Relaxed point defects in MgGa2SnAs4 (I-42m)

Each is one defect in a periodic cell, named by the atoms that it adds and removes. Nearby atoms may have rearranged, and its site needn't be the most stable one. Unless it was free, the lattice is the bulk crystal's, which may come from another functional.

One Mg vacancy (As32Ga16Mg7Sn8), relaxed in r2SCAN+rVV10:
63
Lattice="-11.6383 0 0 0 -11.6383 0 17.4575 17.4575 11.7349" pbc="T T T"
Sn -8.802 -8.802 0.013
Mg -5.819 -5.819 0.002
Sn -2.836 -2.836 0.013
As -1.255 -1.255 1.392
As 1.255 1.255 1.392
As -7.289 -7.289 1.551
As -1.43 -7.277 1.562
As 1.43 -4.361 1.562
As -4.349 -4.349 1.551
As -7.277 -1.43 1.562
As -4.361 1.43 1.562
Ga -2.901 -5.82 2.921
Ga 2.901 -5.819 2.921
Ga -5.82 -2.901 2.921
Ga -0.037 -2.839 2.87
Ga -2.839 -0.037 2.87
Ga 2.839 0.037 2.87
Ga 0.037 2.839 2.87
Ga -5.819 2.901 2.921
As -1.465 -4.327 4.28
As 4.349 -4.349 4.291
As -4.327 -1.465 4.28
As 1.469 -1.469 4.29
As -1.469 1.469 4.29
As 4.327 1.465 4.28
As -4.349 4.349 4.291
As 1.465 4.327 4.28
Mg 2.906 -2.906 5.861
Sn 0 0 5.862
Sn 5.819 0 5.866
Mg -2.906 2.906 5.861
Mg 2.912 2.912 5.866
Sn 0 5.819 5.866
Sn 5.819 5.819 5.869
Mg 8.727 8.727 5.866
As 1.47 1.47 7.439
As 7.286 1.492 7.448
As 4.348 4.348 7.438
As 10.146 4.352 7.448
As 1.492 7.286 7.448
As 7.291 7.291 7.438
As 4.352 10.146 7.448
As 10.168 10.168 7.439
Ga 11.638 2.917 8.809
Ga 11.639 8.721 8.809
Ga 2.917 11.638 8.809
Ga 8.721 11.639 8.809
Ga 5.856 2.98 8.858
Ga 8.658 5.782 8.858
Ga 2.98 5.856 8.858
Ga 5.782 8.658 8.858
As 13.095 4.389 10.166
As 10.181 7.249 10.166
As 7.249 10.181 10.166
As 13.106 10.17 10.184
As 4.389 13.095 10.166
As 10.17 13.106 10.184
As 7.072 4.566 10.337
As 4.566 7.072 10.337
Mg 11.638 5.819 11.733
Sn 14.622 8.655 11.713
Mg 5.819 11.638 11.733
Sn 8.655 14.622 11.713

Zn in place of one Ga atom (As24Ga11Mg6Sn6Zn, charge -1), relaxed in r2SCAN+rVV10:
48
Lattice="2.9096 -8.7288 -5.8674 2.9096 8.7288 -5.8674 8.7288 -2.9096 5.8674" pbc="T T T"
Ga 5.824 -2.912 -8.802
Zn 5.821 2.899 -8.804
As 4.35 -4.345 -7.419
As 7.293 -1.472 -7.429
As 4.35 1.464 -7.447
Sn 5.812 -5.85 -5.863
Mg 8.727 -2.914 -5.868
Sn 5.785 -0.003 -5.883
Mg 2.923 2.879 -5.885
As 4.347 -7.293 -4.295
As 7.281 -4.349 -4.305
As 13.107 -4.347 -4.299
As 4.348 -1.489 -4.295
As 10.17 -1.469 -4.31
As 7.292 1.467 -4.324
As 4.352 4.351 -4.32
Ga 5.808 -8.727 -2.965
Ga 5.828 2.911 -2.956
Ga 8.713 -5.818 -2.93
Ga 5.816 -2.918 -2.904
Ga 11.638 -2.902 -2.915
Ga 2.913 -0.008 -2.933
Ga 8.737 0.01 -2.943
As 7.239 -7.263 -1.572
As 4.376 -4.385 -1.581
As 10.194 -4.386 -1.564
As 1.438 -1.444 -1.563
As 7.27 -1.426 -1.565
As 4.395 1.442 -1.574
As 10.215 1.442 -1.567
As 7.259 4.378 -1.564
As 10.199 -10.199 -1.542
Sn 8.732 -8.693 0.006
Mg 5.811 -5.795 -0.022
Mg 11.609 -5.834 0.014
Sn 2.94 -2.918 -0.022
Sn 8.728 -2.908 -0.002
Mg 0.027 -0.001 0.009
Mg 5.82 -0.004 -0.004
Sn 8.735 2.904 -0.003
As 10.2 -7.269 1.584
As 7.252 -4.378 1.568
As 4.385 -1.442 1.571
As 10.196 -1.435 1.574
As 7.255 1.436 1.57
Ga 8.748 -5.822 2.902
Ga 5.826 -2.903 2.938
Ga 8.727 0 2.949

Zn in place of one Ga atom (As24Ga11Mg6Sn6Zn, charge +1), relaxed in r2SCAN+rVV10:
48
Lattice="2.9096 -8.7288 -5.8674 2.9096 8.7288 -5.8674 8.7288 -2.9096 5.8674" pbc="T T T"
Ga 5.817 -2.919 -8.797
Ga 8.717 0.01 -8.798
Zn 5.816 2.909 -8.787
As 4.386 1.424 -7.49
As 4.354 -4.361 -7.43
As 7.275 -1.462 -7.444
Mg 2.91 -2.908 -5.868
Mg 8.725 -2.917 -5.87
Mg 2.933 2.87 -5.898
Sn 5.816 -5.837 -5.849
Sn 5.792 -0.006 -5.844
Sn 5.853 5.812 -5.82
As 4.336 -7.315 -4.321
As 13.105 -4.357 -4.305
As 7.283 -4.346 -4.298
As 4.346 -1.491 -4.279
As 10.163 -1.475 -4.314
As 7.291 1.477 -4.324
As 4.341 4.334 -4.319
Ga 8.738 0.005 -2.951
Ga 8.72 -5.816 -2.935
Ga 5.845 -2.899 -2.901
Ga 11.622 -2.917 -2.92
Ga 2.921 0.016 -2.927
Ga 5.83 2.909 -2.948
Ga 11.643 2.901 -2.935
Ga 8.731 5.815 -2.911
As 10.188 -10.186 -1.567
As 7.249 -7.257 -1.58
As 10.183 -4.388 -1.565
As 4.344 -4.346 -1.617
As 1.476 -1.469 -1.58
As 7.28 -1.421 -1.561
As 10.202 1.441 -1.581
As 4.39 1.451 -1.571
As 7.261 4.369 -1.573
Sn 8.728 -8.701 0.028
Mg 5.795 -5.797 -0.023
Sn 8.731 -2.906 0.01
Mg 5.826 0.006 -0.007
Sn 8.728 2.9 0.013
Mg 11.634 5.803 -0.001
As 10.213 -7.247 1.56
As 7.241 -4.382 1.556
As 4.398 -1.421 1.58
As 10.205 -1.437 1.568
As 7.248 1.433 1.572
Ga 8.732 0.002 2.935

Zn in place of one Ga atom (As24Ga11Mg6Sn6Zn, atomic moments summing to 0.6 μB), relaxed in r2SCAN+rVV10:
48
Lattice="2.9096 -8.7288 -5.8674 2.9096 8.7288 -5.8674 8.7288 -2.9096 5.8674" pbc="T T T"
Ga 5.816 -2.912 -8.803
Zn 5.816 2.902 -8.803
As 4.365 1.447 -7.473
As 4.35 -4.351 -7.427
As 7.281 -1.466 -7.441
Sn 5.814 -5.839 -5.865
Mg 8.722 -2.912 -5.875
Sn 5.788 -0.004 -5.873
Mg 2.924 2.876 -5.898
As 4.338 -7.302 -4.322
As 13.1 -4.351 -4.308
As 7.28 -4.345 -4.307
As 4.346 -1.485 -4.293
As 10.162 -1.47 -4.316
As 7.289 1.473 -4.331
As 4.34 4.341 -4.32
Ga 5.8 -8.719 -2.953
Ga 8.734 0.009 -2.951
Ga 5.829 2.909 -2.958
Ga 8.715 -5.813 -2.937
Ga 5.83 -2.904 -2.912
Ga 11.627 -2.908 -2.922
Ga 2.918 0.009 -2.938
Ga 8.727 5.823 -2.924
As 10.188 -10.187 -1.562
As 7.239 -7.255 -1.583
As 4.349 -4.358 -1.611
As 10.189 -4.386 -1.566
As 1.457 -1.454 -1.579
As 7.271 -1.422 -1.566
As 4.393 1.448 -1.575
As 10.203 1.443 -1.577
As 7.255 4.376 -1.572
Sn 8.722 -8.695 0.012
Mg 5.796 -5.79 -0.03
Mg 11.626 -5.824 0.002
Sn 2.934 -2.915 0.016
Sn 8.73 -2.905 -0.004
Mg 5.822 0.003 -0.01
Sn 8.725 2.903 -0.001
Mg 11.638 5.812 -0.003
As 10.2 -7.252 1.566
As 7.241 -4.374 1.554
As 4.387 -1.426 1.572
As 10.198 -1.434 1.566
As 7.249 1.436 1.569
Ga 8.73 -5.822 2.916
Ga 8.73 0.004 2.936
